Relaxed point defects in SnSr3Nb8O24 (P1)

Each is one defect in a periodic cell, named by the atoms that it adds and removes. Nearby atoms may have rearranged, and its site needn't be the most stable one. Unless it was free, the lattice is the bulk crystal's, which may come from another functional.

O in place of one Sn atom (Nb16O49SnSr6, charge -4), loosely relaxed in r2SCAN:
72
Lattice="7.6893 -5.6349 -0.0029 -7.6897 -5.6355 -0.0059 0.0613 0.0587 -11.0369" pbc="T T T"
O -0.112 -9.596 -10.91
O -0.349 -3.912 -10.862
O -3.476 -3.975 -10.802
O 4.33 -3.973 -10.836
Sn -5.855 -5.012 -10.708
O -1.838 -7.551 -9.705
O -1.813 -1.935 -9.6
O 2.014 -8.618 -9.497
Nb -3.633 -8.249 -9.53
Nb 4.081 -8.143 -9.501
Nb 0.17 -7.962 -9.469
O 2.085 -3.035 -9.454
Nb 0.223 -2.726 -9.458
O 0.552 -5.962 -9.099
O -4.109 -6.402 -8.687
O 3.521 -6.387 -8.685
O 0.552 -0.961 -8.617
O -0.397 -9.695 -8.443
O -0.333 -3.635 -7.907
O 4.375 -3.565 -7.868
O -3.404 -3.525 -7.876
O -0.142 -7.596 -7.571
Nb 0.087 -5.621 -7.251
Nb -0.011 -11.054 -7.243
O 5.792 -5.903 -7.107
O -1.868 -5.671 -7.069
Nb -3.894 -5.384 -7.137
Nb 3.793 -5.39 -7.13
O -5.726 -4.77 -6.974
O 1.96 -4.806 -6.943
Sr -1.827 -2.622 -6.028
Sr -1.842 -8.148 -5.935
O -4.054 -6.829 -5.818
O 3.587 -6.829 -5.804
O 0.335 -1.247 -5.781
O 0.493 -6.72 -5.605
O -0.23 -9.985 -5.365
O 4.198 -4.336 -5.255
O -3.535 -4.325 -5.221
O -0.199 -4.294 -5.199
Sr 1.961 -8.637 -5.126
Sr 1.977 -2.982 -5.13
O 5.816 -6.443 -4.155
O -1.844 -6.387 -4.111
Nb 4.037 -5.799 -3.967
Nb 0.124 -0.168 -4.032
Nb -3.641 -5.797 -3.946
Nb 0.17 -5.678 -3.94
O -5.709 -5.353 -3.924
O 2.031 -5.233 -3.815
O -4.215 -7.634 -3.234
O 0.512 -7.617 -3.208
O 3.43 -7.617 -3.23
O 0.45 -1.989 -3.209
O -0.393 -10.47 -2.443
O 4.36 -4.833 -2.357
O -3.374 -4.812 -2.345
O -0.437 -4.801 -2.313
O -1.921 -8.155 -1.762
Nb -0.077 -8.573 -1.654
O -1.922 -2.479 -1.739
Nb -0.032 -2.957 -1.587
Nb 3.701 -3.028 -1.591
Nb -3.915 -2.94 -1.598
O 1.914 -3.555 -1.503
O 1.965 -9.282 -1.442
O 0.234 -7.195 -0.354
Sr -1.89 -5.829 -0.447
Sr 5.824 -5.825 -0.43
O -4.082 -7.231 -0.314
O 3.652 -7.196 -0.303
O 0.292 -1.548 -0.285

O in place of one Sn atom (Nb16O49SnSr6, charge +3, atomic moments summing to 0.9 μB), loosely relaxed in r2SCAN:
72
Lattice="7.6893 -5.6349 -0.0029 -7.6897 -5.6355 -0.0059 0.0613 0.0587 -11.0369" pbc="T T T"
O -0.293 -9.428 -10.826
O -0.204 -3.861 -10.776
O 4.22 -3.787 -10.788
O -3.59 -4.027 -10.748
Sn -5.435 -5.295 -10.539
O -1.947 -1.968 -9.659
O -1.8 -7.538 -9.606
O 1.957 -9.086 -9.455
Nb -3.672 -8.142 -9.416
Nb 0.172 -2.573 -9.438
Nb 0.097 -8.257 -9.298
Nb 4.012 -8.229 -9.312
O 2.023 -2.793 -9.318
O -4.27 -6.141 -8.894
O 0.532 -0.516 -8.92
O 0.503 -6.491 -8.637
O 3.381 -6.518 -8.639
O 4.312 -3.56 -7.874
O -0.345 -3.515 -7.866
O -0.385 -9.189 -7.779
O -3.361 -3.534 -7.752
Nb -0.044 -11.129 -7.177
O 5.804 -5.877 -7.238
O -1.913 -5.838 -7.208
Nb -3.964 -5.393 -7.073
Nb -0.044 -5.441 -7.084
Nb 3.695 -5.422 -7.095
O -5.75 -4.824 -6.937
O 1.937 -4.787 -6.947
Sr -1.886 -8.255 -5.922
Sr -1.887 -2.609 -5.863
O -4.097 -6.894 -5.848
O 0.286 -6.846 -5.775
O 3.589 -6.843 -5.771
O 0.314 -1.246 -5.843
O -0.252 -10.069 -5.303
O -3.573 -4.423 -5.261
O -0.249 -4.412 -5.235
O 4.149 -4.397 -5.234
Sr 1.928 -8.64 -5.122
Sr 1.933 -3.061 -5.088
O -1.879 -6.47 -4.1
O 5.764 -6.453 -4.075
Nb -3.668 -5.942 -4.014
Nb 0.106 -0.214 -4.023
Nb 0.102 -5.784 -3.871
Nb 4.003 -5.8 -3.915
O -5.756 -5.429 -3.859
O 1.953 -5.398 -3.849
O -4.222 -7.699 -3.241
O 0.297 -2.081 -3.245
O 0.487 -7.694 -3.114
O 3.383 -7.726 -3.118
O -0.531 -10.503 -2.413
O -3.347 -4.898 -2.38
O -0.433 -4.783 -2.329
O 4.249 -4.752 -2.308
Nb -0.122 -8.822 -1.689
Nb -3.913 -3.235 -1.69
O -1.848 -8.08 -1.576
O 1.867 -3.473 -1.475
Nb 3.64 -2.977 -1.546
Nb -0.052 -2.897 -1.549
O -2.079 -2.552 -1.467
O 1.923 -9.675 -1.192
O 1.979 -6.419 -0.439
O 3.132 -7.177 -0.284
O 0.835 -7.125 -0.298
O -4.296 -6.955 -0.301
Sr -1.821 -5.77 -0.346
Sr 5.703 -5.761 -0.308
O 0.34 -1.413 -0.328

Sr in place of one O atom (Nb16O47Sn2Sr7, charge +2), loosely relaxed in r2SCAN:
72
Lattice="7.6893 -5.6349 -0.0029 -7.6897 -5.6355 -0.0059 0.0613 0.0587 -11.0369" pbc="T T T"
O -0.248 -9.668 -10.824
O -3.463 -4.031 -10.771
O -0.251 -3.975 -10.748
O 4.161 -3.978 -10.732
Sn -5.77 -5.641 -10.626
Sn 1.997 -5.19 -9.658
O -1.861 -7.571 -9.636
O -1.866 -1.929 -9.583
Nb 0.1 -8.304 -9.509
Nb 4.008 -8.245 -9.479
O 1.976 -8.502 -9.425
Nb -3.632 -8.182 -9.449
Nb 0.015 -2.59 -9.45
O 1.952 -2.966 -9.308
O 0.315 -6.366 -8.793
O 0.454 -0.669 -8.767
O 3.568 -6.375 -8.699
O -4.272 -6.345 -8.742
O -0.457 -9.232 -7.902
O -3.399 -3.584 -7.86
O -0.407 -3.571 -7.86
O 4.293 -3.572 -7.843
O -1.953 -5.856 -7.164
O 1.937 -4.893 -7.226
Nb 0.003 -11.032 -7.143
O 5.789 -5.865 -7.134
Nb -3.997 -5.393 -7.114
Nb -0.113 -5.446 -7.132
Nb 3.86 -5.41 -7.036
O -5.777 -4.726 -6.932
Sr -1.91 -8.229 -5.971
Sr -1.913 -2.594 -5.98
O 0.27 -6.861 -5.815
O 3.581 -6.862 -5.766
O -4.138 -6.846 -5.818
O 0.318 -1.215 -5.819
O -0.267 -4.354 -5.319
O 4.122 -4.367 -5.257
O -0.263 -10.005 -5.235
O -3.566 -4.375 -5.227
Sr 1.94 -3.044 -5.178
Sr 1.924 -8.624 -5.026
O 5.806 -6.465 -4.13
O -1.91 -6.447 -4.142
Nb 4.047 -5.856 -3.969
Nb -3.736 -5.842 -3.967
Nb -0.021 -5.782 -4.034
Nb 0.107 -0.212 -3.995
O -5.74 -5.378 -3.855
O 1.907 -5.409 -3.94
O -4.255 -7.688 -3.219
O 0.436 -2.103 -3.244
O 0.407 -7.56 -3.065
O 3.422 -7.582 -3.101
O -0.44 -10.625 -2.334
O -3.418 -4.919 -2.311
O -0.341 -4.899 -2.318
O 4.178 -4.887 -2.302
Nb -0.167 -8.797 -1.66
O -1.911 -2.61 -1.679
O -1.967 -8.176 -1.6
Nb -3.933 -3.134 -1.554
Nb -0.053 -2.983 -1.629
Nb 3.692 -2.999 -1.576
Sr 1.903 -6.093 -1.545
O 1.881 -9.058 -1.445
O 1.903 -3.626 -1.437
Sr -1.927 -5.86 -0.398
Sr 5.728 -5.878 -0.378
O 3.633 -7.267 -0.268
O -4.205 -7.196 -0.266
O 0.309 -1.573 -0.283

Sr in place of one O atom (Nb16O47Sn2Sr7, charge +4), loosely relaxed in r2SCAN:
72
Lattice="7.6893 -5.6349 -0.0029 -7.6897 -5.6355 -0.0059 0.0613 0.0587 -11.0369" pbc="T T T"
O -0.2 -9.597 -10.801
O -3.494 -3.958 -10.784
O -0.238 -3.995 -10.833
O 4.23 -4.016 -10.825
Sn 1.999 -5.61 -10.648
Sn -5.672 -5.184 -9.659
O -1.844 -7.581 -9.602
O -1.836 -1.94 -9.599
Nb -3.668 -8.239 -9.482
Nb 0.046 -8.224 -9.5
Nb 4.077 -8.192 -9.487
Nb 0.142 -2.631 -9.475
O 2.01 -2.952 -9.398
O 1.982 -8.58 -9.321
O 0.467 -6.301 -8.788
O 3.464 -6.327 -8.78
O -4.12 -6.416 -8.655
O 0.412 -0.752 -8.681
O -0.343 -9.221 -7.871
O -3.391 -3.592 -7.862
O 4.344 -3.586 -7.88
O -0.365 -3.549 -7.876
Nb 0.044 -5.404 -7.175
Nb 3.722 -5.383 -7.156
O -5.709 -4.865 -7.183
Nb -0.07 -11.048 -7.09
O -1.869 -5.811 -7.101
O 5.789 -5.833 -7.108
Nb -3.827 -5.39 -7.033
O 1.95 -4.722 -6.943
Sr -1.836 -8.262 -6.055
Sr -1.936 -2.636 -6.05
O 0.369 -6.784 -5.831
O 3.56 -6.8 -5.83
O -4.062 -6.852 -5.713
O 0.312 -1.204 -5.726
Sr 1.948 -8.567 -5.267
O -0.126 -10.032 -5.226
O -3.653 -4.398 -5.189
O 4.183 -4.35 -5.24
O -0.265 -4.341 -5.227
Sr 1.953 -2.949 -5.1
O -1.728 -6.613 -4.139
O 5.659 -6.615 -4.145
Nb -3.405 -5.948 -3.984
Nb 0.124 -5.741 -3.979
Nb 3.818 -5.747 -3.977
Nb -0.352 -0.308 -4.014
O 1.969 -5.225 -3.844
O 0.529 -7.621 -3.241
O 3.382 -7.613 -3.235
O -4.315 -7.452 -3.113
O 0.52 -1.83 -3.107
O -0.23 -10.492 -2.436
O -3.543 -4.865 -2.398
O -0.45 -4.883 -2.368
O 4.38 -4.872 -2.375
Nb -0.006 -8.554 -1.677
O -1.88 -8.205 -1.739
O -1.927 -2.573 -1.726
Sr -5.753 -5.996 -1.567
O 1.947 -3.524 -1.569
Nb -0.086 -3.059 -1.568
Nb -3.959 -2.951 -1.643
O 1.936 -9.213 -1.496
Nb 3.794 -3.112 -1.548
Sr -1.938 -5.852 -0.375
Sr 5.819 -5.852 -0.38
O -4.065 -7.255 -0.284
O 0.332 -7.192 -0.299
O 3.548 -7.182 -0.292
O 0.261 -1.615 -0.286

Sr in place of one O atom (Nb16O47Sn2Sr7, charge +3, atomic moments summing to 0.6 μB), loosely relaxed in r2SCAN:
72
Lattice="7.6893 -5.6349 -0.0029 -7.6897 -5.6355 -0.0059 0.0613 0.0587 -11.0369" pbc="T T T"
O -0.278 -9.524 -10.843
O -3.514 -4.038 -10.765
O -0.236 -3.991 -10.753
O 4.166 -3.968 -10.724
Sn -5.708 -5.649 -10.622
O -1.847 -7.546 -9.665
Sn 2.025 -5.176 -9.65
O -1.868 -1.962 -9.587
Nb 3.989 -8.247 -9.47
Nb 0.014 -2.598 -9.464
O 1.952 -8.473 -9.414
Nb 0.063 -8.303 -9.4
Nb -3.628 -8.178 -9.439
O 1.966 -2.962 -9.312
O 0.309 -6.368 -8.79
O -4.276 -6.334 -8.761
O 0.446 -0.676 -8.769
O 3.6 -6.361 -8.709
O -3.414 -3.586 -7.857
O -0.399 -3.58 -7.867
O -0.435 -9.213 -7.841
O 4.319 -3.559 -7.842
O -1.958 -5.864 -7.166
O 1.95 -4.898 -7.249
Nb 0.014 -11.084 -7.132
O 5.805 -5.865 -7.138
Nb -3.998 -5.401 -7.111
Nb -0.125 -5.44 -7.129
Nb 3.861 -5.408 -7.031
O -5.786 -4.745 -6.943
Sr -1.923 -2.609 -5.985
Sr -1.914 -8.229 -5.924
O 0.268 -6.853 -5.82
O 3.589 -6.859 -5.776
O -4.142 -6.847 -5.816
O 0.33 -1.243 -5.821
O -0.261 -4.354 -5.324
O 4.129 -4.373 -5.255
O -0.262 -10.039 -5.233
O -3.58 -4.378 -5.236
Sr 1.953 -3.06 -5.166
Sr 1.924 -8.623 -5.055
O 5.809 -6.481 -4.137
O -1.912 -6.426 -4.133
Nb 4.06 -5.861 -3.964
Nb -3.735 -5.837 -3.966
Nb -0.014 -5.776 -4.038
Nb 0.117 -0.238 -4.007
O 1.911 -5.416 -3.942
O -5.752 -5.38 -3.846
O -4.245 -7.687 -3.221
O 0.428 -2.111 -3.247
O 0.396 -7.588 -3.105
O 3.415 -7.582 -3.105
O -0.472 -10.634 -2.34
O -3.448 -4.906 -2.31
O -0.327 -4.919 -2.309
O 4.187 -4.888 -2.3
Nb -0.171 -8.84 -1.725
O -1.917 -2.634 -1.668
O -1.946 -8.158 -1.616
Sr 1.904 -6.08 -1.55
Nb -3.945 -3.117 -1.553
Nb -0.056 -2.986 -1.622
Nb 3.699 -2.997 -1.582
O 1.854 -9.032 -1.437
O 1.914 -3.617 -1.445
Sr -1.953 -5.826 -0.42
O 3.635 -7.259 -0.272
O -4.2 -7.188 -0.269
Sr 5.731 -5.871 -0.332
O 0.306 -1.583 -0.284

Sr in place of one Nb atom (Nb15O48Sn2Sr7, charge -3), loosely relaxed in r2SCAN:
72
Lattice="7.6893 -5.6349 -0.0029 -7.6897 -5.6355 -0.0059 0.0613 0.0587 -11.0369" pbc="T T T"
O -0.308 -3.91 -10.785
O -0.297 -9.684 -10.668
Sn -5.706 -5.33 -10.69
O 4.144 -4.072 -10.704
Sn 2.265 -5.499 -10.58
O -3.427 -4.107 -10.552
O -1.854 -7.591 -9.602
O -1.833 -1.915 -9.562
Nb -3.676 -8.176 -9.469
Nb 4.055 -8.21 -9.51
Nb 0.134 -2.597 -9.454
O 1.982 -8.65 -9.383
Nb 0.117 -8.269 -9.44
O 1.999 -2.971 -9.326
O -4.175 -6.366 -8.686
O 0.415 -6.372 -8.69
O 3.402 -6.303 -8.694
O 0.432 -0.718 -8.685
O 4.334 -3.513 -7.85
O -0.348 -9.145 -7.793
O -3.427 -3.506 -7.756
O -0.376 -3.529 -7.845
O -1.898 -5.794 -7.155
O 5.783 -5.775 -7.179
Nb -0.031 -11.063 -7.108
Nb -3.927 -5.352 -7.096
Nb -0.016 -5.411 -7.12
Nb 3.727 -5.333 -7.098
O 1.908 -4.713 -6.955
O -5.753 -4.794 -6.938
Sr -1.892 -8.223 -5.976
Sr -1.925 -2.561 -5.979
O -4.092 -6.876 -5.864
O 3.597 -6.823 -5.918
O 0.344 -6.813 -5.81
O 0.287 -1.221 -5.822
O 4.118 -4.338 -5.275
O -0.242 -10.004 -5.23
Sr 1.93 -8.635 -5.195
O -3.532 -4.388 -5.165
O -0.309 -4.346 -5.233
Sr 1.934 -2.991 -5.138
O -1.846 -6.501 -4.205
O 5.8 -6.444 -4.171
Nb 3.979 -5.85 -3.954
Nb -3.67 -5.935 -3.949
Nb 0.076 -5.744 -3.927
O -5.731 -5.397 -3.881
O 1.901 -5.247 -3.906
Nb 0.074 -0.17 -3.913
O 3.246 -7.487 -3.52
O -4.233 -7.806 -3.28
O 0.43 -7.649 -3.169
O 0.527 -2.04 -3.239
O -0.52 -10.542 -2.373
O -3.322 -5.355 -2.255
O 4.26 -4.914 -2.288
O -0.447 -4.816 -2.334
Sr -3.878 -3.149 -1.755
O -1.699 -2.288 -1.714
Nb 0.028 -8.664 -1.595
O -1.931 -8.31 -1.584
Nb 3.764 -3.052 -1.608
Nb 0.014 -2.941 -1.587
O 1.964 -3.652 -1.413
O 1.661 -9.598 -1.329
Sr -1.846 -5.91 -0.362
Sr 5.785 -5.854 -0.391
O -4.122 -7.253 -0.269
O 0.304 -7.277 -0.261
O 0.414 -1.541 -0.233
O 3.564 -7.11 -0.074

Nb in place of one O atom (Nb17O47Sn2Sr6, charge +1), loosely relaxed in r2SCAN:
72
Lattice="7.6893 -5.6349 -0.0029 -7.6897 -5.6355 -0.0059 0.0613 0.0587 -11.0369" pbc="T T T"
O -0.3 -9.61 -10.73
Sn -5.635 -5.527 -10.67
Sn 1.81 -5.479 -10.674
O -3.329 -4.112 -10.744
O -0.275 -4.104 -10.705
O 4.259 -3.961 -10.737
O -1.881 -7.438 -9.613
Nb 0.118 -2.526 -9.492
O -1.891 -2.102 -9.485
Nb -3.725 -8.251 -9.428
Nb -0.076 -8.232 -9.421
Nb 3.724 -8.181 -9.449
O 2.015 -3 -9.372
O 1.896 -8.719 -9.335
Nb -2.04 -4.185 -8.985
O -4.282 -6.353 -8.764
O 0.516 -6.357 -8.714
O 0.412 -0.67 -8.714
O 3.474 -6.356 -8.611
O -0.44 -9.156 -7.811
O 4.341 -3.541 -7.811
O -0.354 -3.5 -7.75
O -1.906 -5.579 -7.358
Nb -4 -5.34 -7.157
Nb 0.032 -11.042 -7.082
O 5.821 -5.804 -7.102
Nb 0.159 -5.385 -7.094
Nb 3.86 -5.411 -7.036
O 1.983 -4.749 -6.896
O -5.764 -4.643 -6.942
Sr -1.881 -8.226 -5.892
O 0.276 -6.851 -5.815
O 3.626 -6.865 -5.764
O -3.988 -6.846 -5.837
Sr -1.842 -2.579 -5.838
O 0.361 -1.191 -5.802
O -3.55 -4.332 -5.28
O -0.242 -10.006 -5.19
O -0.204 -4.377 -5.211
O 4.175 -4.381 -5.164
Sr 2.003 -2.991 -5.071
Sr 1.97 -8.621 -5.033
O -1.858 -6.437 -4.072
O 5.837 -6.449 -4.066
Nb -3.672 -5.817 -4.026
Nb 0.105 -5.812 -3.947
Nb 4.026 -5.85 -3.882
O 1.979 -5.455 -3.871
O -5.714 -5.43 -3.891
Nb 0.098 -0.151 -3.899
O -4.211 -7.666 -3.189
O 0.433 -7.711 -3.177
O 0.425 -2.079 -3.198
O 3.493 -7.69 -3.13
O -3.396 -4.822 -2.41
O -0.36 -10.556 -2.267
O -0.375 -4.857 -2.344
O 4.286 -4.891 -2.263
O -1.898 -8.293 -1.663
Nb -0.016 -8.674 -1.588
Nb -0.04 -3.016 -1.617
Nb 3.714 -3.045 -1.589
O -1.893 -2.582 -1.579
Nb -3.931 -3.066 -1.528
O 1.947 -9.313 -1.368
O 1.916 -3.673 -1.408
Sr -1.93 -5.976 -0.719
O -4.158 -7.212 -0.312
O 0.313 -7.216 -0.284
Sr 5.751 -5.886 -0.339
O 0.334 -1.607 -0.255
O 3.565 -7.218 -0.24

Nb in place of one O atom (Nb17O47Sn2Sr6, charge +3), loosely relaxed in r2SCAN:
72
Lattice="7.6893 -5.6349 -0.0029 -7.6897 -5.6355 -0.0059 0.0613 0.0587 -11.0369" pbc="T T T"
O -0.191 -9.631 -10.781
O -3.52 -4.006 -10.772
O -0.199 -4.011 -10.772
O 4.213 -4.01 -10.766
Sn 2.002 -5.567 -10.646
Sn -5.657 -5.366 -10.293
O -1.837 -7.59 -9.616
O -1.845 -1.96 -9.617
Nb 0.13 -8.246 -9.475
Nb 4.063 -8.2 -9.476
O 1.994 -8.718 -9.377
Nb -3.628 -8.228 -9.448
O 2.009 -2.963 -9.353
Nb 0.156 -2.637 -9.429
O 0.485 -0.685 -8.753
O 3.458 -6.369 -8.745
O -4.22 -6.343 -8.731
O 0.47 -6.343 -8.749
O -0.371 -9.182 -7.861
O -3.377 -3.562 -7.85
O 4.322 -3.566 -7.83
O -0.364 -3.536 -7.828
Nb -0.03 -11.015 -7.187
O -1.911 -5.804 -7.126
O 5.817 -5.808 -7.141
Nb -0.021 -5.427 -7.134
Nb 3.724 -5.389 -7.117
Nb -3.938 -5.341 -7.135
O -5.738 -4.784 -6.941
O 1.943 -4.776 -6.926
Sr -1.881 -8.205 -5.997
Sr -1.905 -2.568 -5.994
O -4.108 -6.814 -5.762
O 0.293 -6.813 -5.809
O 3.624 -6.814 -5.805
O 0.32 -1.186 -5.785
O -0.187 -9.91 -5.258
O -3.584 -4.278 -5.229
O -0.259 -4.349 -5.21
O 4.16 -4.344 -5.212
Sr 1.951 -8.535 -5.148
Sr 1.943 -2.997 -5.094
Nb -3.578 -5.802 -4.107
Nb -0.171 -0.166 -4.133
O -1.831 -6.549 -4.01
O 5.749 -6.536 -3.991
Nb 0.044 -5.777 -3.934
Nb 3.904 -5.772 -3.931
O 1.96 -5.394 -3.872
O 0.458 -7.668 -3.19
O 3.441 -7.655 -3.185
O -4.422 -7.408 -2.971
O 0.627 -1.779 -2.967
O -0.215 -10.582 -2.285
Nb -5.759 -5.768 -2.323
O -3.6 -4.96 -2.279
O -0.416 -4.845 -2.332
O 4.313 -4.825 -2.327
O 1.944 -9.453 -1.711
O -1.909 -8.256 -1.691
O -1.912 -2.653 -1.688
Nb -0.039 -8.636 -1.643
Nb -3.819 -2.999 -1.63
O 1.937 -3.671 -1.468
Nb 0.058 -3.037 -1.522
Nb 3.772 -3.04 -1.514
Sr -1.916 -5.857 -0.414
Sr 5.821 -5.856 -0.422
O 0.381 -7.253 -0.304
O 3.504 -7.25 -0.301
O -4.117 -7.233 -0.229
O 0.296 -1.609 -0.234

Nb in place of one O atom (Nb17O47Sn2Sr6, charge +5), loosely relaxed in r2SCAN:
72
Lattice="7.6893 -5.6349 -0.0029 -7.6897 -5.6355 -0.0059 0.0613 0.0587 -11.0369" pbc="T T T"
O -0.214 -9.41 -10.817
O -3.533 -3.915 -10.793
O -0.26 -4.001 -10.715
O 4.196 -4 -10.746
Sn -5.713 -5.645 -10.634
Sn 1.907 -5.262 -10.12
O -1.843 -7.54 -9.651
O -1.893 -1.943 -9.622
Nb -3.633 -8.227 -9.462
O 1.947 -8.423 -9.406
Nb 3.955 -8.184 -9.446
O 1.96 -3.241 -9.381
Nb 0.019 -2.606 -9.424
Nb 0.072 -8.21 -9.321
O -4.282 -6.416 -8.757
O 0.445 -6.238 -8.789
O 3.425 -6.219 -8.835
O 0.476 -0.747 -8.736
O -3.452 -3.553 -7.892
O -0.372 -9.182 -7.807
O 4.333 -3.559 -7.832
O -0.385 -3.539 -7.799
O 5.788 -5.862 -7.187
O -1.9 -5.837 -7.172
Nb -0.039 -11.116 -7.114
Nb -4.002 -5.434 -7.131
Nb -0.085 -5.38 -7.087
Nb 3.756 -5.345 -7.117
O -5.767 -4.8 -6.959
O 1.943 -4.837 -6.941
Sr -1.927 -2.603 -5.986
Sr -1.902 -8.22 -5.938
O -4.091 -6.852 -5.816
O 3.605 -6.834 -5.779
O 0.304 -1.249 -5.794
O 0.292 -6.836 -5.74
O -3.552 -4.387 -5.254
O 4.179 -4.347 -5.255
O -0.246 -10.047 -5.23
O -0.286 -4.343 -5.224
Sr 1.945 -8.652 -5.142
Sr 1.962 -3.028 -5.088
O 5.824 -6.515 -4.085
Nb 4.095 -5.842 -4.072
O -1.869 -6.476 -4.044
Nb -3.753 -5.815 -3.967
Nb -0.064 -5.811 -4.018
Nb 0.122 -0.244 -3.988
O -5.72 -5.405 -3.87
O 1.947 -5.329 -3.848
O -4.219 -7.676 -3.19
O 0.461 -2.081 -3.163
O 3.222 -7.433 -3.02
O 0.626 -7.419 -2.8
O -0.458 -10.579 -2.354
O -3.382 -4.864 -2.356
O 4.062 -5.014 -2.246
O -0.117 -5.031 -2.149
Nb 1.994 -5.941 -1.848
Nb -0.063 -8.839 -1.652
O -1.917 -8.253 -1.653
O -1.906 -2.682 -1.673
Nb -3.999 -3.108 -1.578
Nb -0.054 -3.025 -1.586
Nb 3.78 -3.024 -1.602
O 1.903 -9.364 -1.505
O 1.959 -3.834 -1.507
O 3.398 -7.142 -0.449
Sr 5.728 -5.875 -0.387
Sr -1.959 -5.807 -0.425
O -4.232 -7.252 -0.288
O 0.366 -1.632 -0.263

Nb in place of one O atom (Nb17O47Sn2Sr6, charge +7), loosely relaxed in r2SCAN:
72
Lattice="7.6893 -5.6349 -0.0029 -7.6897 -5.6355 -0.0059 0.0613 0.0587 -11.0369" pbc="T T T"
O -0.219 -3.815 -10.894
O 4.213 -3.821 -10.896
O -0.146 -9.648 -10.769
O -3.53 -4.011 -10.765
Sn 1.995 -5.725 -10.681
Sn -5.714 -5.103 -9.882
O -1.871 -7.602 -9.646
O -1.825 -1.954 -9.639
Nb 4.042 -8.251 -9.452
Nb -0.044 -8.241 -9.45
O 1.995 -2.876 -9.47
Nb -3.788 -8.147 -9.412
Nb 0.09 -2.515 -9.402
O 1.996 -8.74 -9.298
O 0.494 -6.359 -8.804
O 3.461 -6.37 -8.81
O -4.2 -6.287 -8.747
O 0.494 -0.643 -8.737
O -0.3 -3.527 -7.888
O 4.275 -3.545 -7.898
O -0.342 -9.219 -7.828
O -3.368 -3.602 -7.833
O -1.851 -5.832 -7.151
Nb 0.02 -5.444 -7.19
Nb 3.714 -5.402 -7.186
O 5.792 -5.831 -7.14
Nb -0.061 -11.06 -7.036
Nb -3.881 -5.389 -7.003
O -5.716 -4.893 -6.971
O 1.957 -4.759 -6.972
Sr -1.862 -8.268 -6.038
Sr -1.919 -2.637 -6.027
O 0.387 -6.819 -5.823
O 3.54 -6.825 -5.826
O -4.012 -6.842 -5.679
O 0.255 -1.199 -5.675
O 4.158 -4.386 -5.255
O -0.189 -10.012 -5.195
Sr 1.947 -8.636 -5.203
O -3.582 -4.373 -5.177
O -0.241 -4.384 -5.249
Sr 1.951 -2.936 -5.128
O -1.72 -6.653 -4.102
O 5.648 -6.653 -4.097
Nb 0.142 -5.819 -4.051
Nb 3.793 -5.822 -4.055
Nb 7.285 -5.86 -3.952
Nb -3.355 -5.862 -3.946
O 1.965 -5.277 -3.818
O 0.558 -7.692 -3.165
O 3.352 -7.696 -3.175
O -4.444 -7.182 -2.935
O 0.662 -1.553 -2.927
O -0.574 -10.448 -2.374
O -3.181 -4.815 -2.367
O -0.411 -4.813 -2.42
O 4.33 -4.817 -2.421
O -5.714 -4.367 -1.789
Nb -0.056 -8.633 -1.663
O -1.885 -8.107 -1.706
O 1.945 -3.395 -1.655
Nb -3.779 -3.017 -1.662
O -1.922 -2.479 -1.699
Nb 3.874 -3.15 -1.615
Nb -0.026 -3.133 -1.613
Nb -5.74 -6.273 -1.409
O -4.244 -7.044 -0.401
O 0.441 -1.409 -0.397
O 0.423 -7.305 -0.29
O 3.446 -7.314 -0.303
Sr -1.881 -5.824 -0.32
Sr 5.759 -5.822 -0.332

Nb in place of one O atom (Nb17O47Sn2Sr6, charge -1), loosely relaxed in r2SCAN:
72
Lattice="7.6893 -5.6349 -0.0029 -7.6897 -5.6355 -0.0059 0.0613 0.0587 -11.0369" pbc="T T T"
O -0.3 -3.946 -10.761
O -0.095 -9.665 -10.729
Sn -5.87 -5.455 -10.67
O 4.13 -4.085 -10.715
O -3.457 -3.97 -10.71
Sn 2.147 -5.3 -10.263
O -1.866 -7.593 -9.621
O -1.823 -1.897 -9.57
Nb -3.645 -8.198 -9.452
O 2.03 -8.485 -9.359
Nb 0.16 -8.172 -9.428
Nb 4.054 -8.178 -9.435
O 1.971 -3.204 -9.393
Nb 0.086 -2.618 -9.446
O 3.446 -6.259 -8.759
O 0.426 -6.245 -8.821
O -4.247 -6.447 -8.66
O 0.481 -0.738 -8.741
O -0.436 -9.24 -7.899
O 4.285 -3.566 -7.831
O -3.381 -3.546 -7.819
O -0.384 -3.521 -7.831
O 5.765 -5.857 -7.166
O -1.911 -5.829 -7.189
Nb 0.024 -11.061 -7.135
Nb -3.907 -5.416 -7.097
Nb -0.003 -5.383 -7.078
Nb 3.822 -5.399 -7.029
O -5.747 -4.784 -6.964
O 1.936 -4.834 -6.948
Sr -1.929 -8.23 -6.011
O 0.264 -6.922 -5.882
Sr -1.877 -2.58 -5.935
O 3.604 -6.871 -5.779
O -4.115 -6.845 -5.797
O 0.294 -1.224 -5.841
O -0.277 -10.008 -5.277
O -0.276 -4.401 -5.289
Sr 1.947 -8.663 -5.162
O -3.534 -4.369 -5.221
O 4.12 -4.34 -5.245
Sr 1.894 -3.025 -5.088
O 5.772 -6.471 -4.103
O -1.987 -6.563 -4.046
Nb -0.133 -6.01 -4.02
O 1.927 -5.407 -3.986
Nb -3.835 -5.787 -3.909
Nb 3.944 -5.796 -3.904
O -5.749 -5.388 -3.909
Nb -0.034 -0.135 -3.914
O 0.63 -7.825 -3.28
O -4.298 -7.653 -3.163
O 0.427 -2.03 -3.208
O 3.275 -7.48 -2.99
O -0.399 -10.528 -2.349
O -3.386 -4.808 -2.338
O 4.397 -4.788 -2.337
O -0.313 -4.856 -2.241
Nb 1.439 -6.149 -2.022
O -1.916 -2.57 -1.672
Nb -0.089 -2.984 -1.635
Nb 3.766 -3.02 -1.585
O -1.904 -8.173 -1.54
O 1.983 -3.855 -1.527
Nb -4.077 -3.037 -1.466
Nb 0.017 -8.53 -1.445
O 1.931 -9.524 -1.335
Sr -1.947 -5.833 -0.412
Sr 5.822 -5.81 -0.422
O 0.374 -1.573 -0.277
O -4.191 -7.262 -0.237
O 3.66 -7.167 -0.213
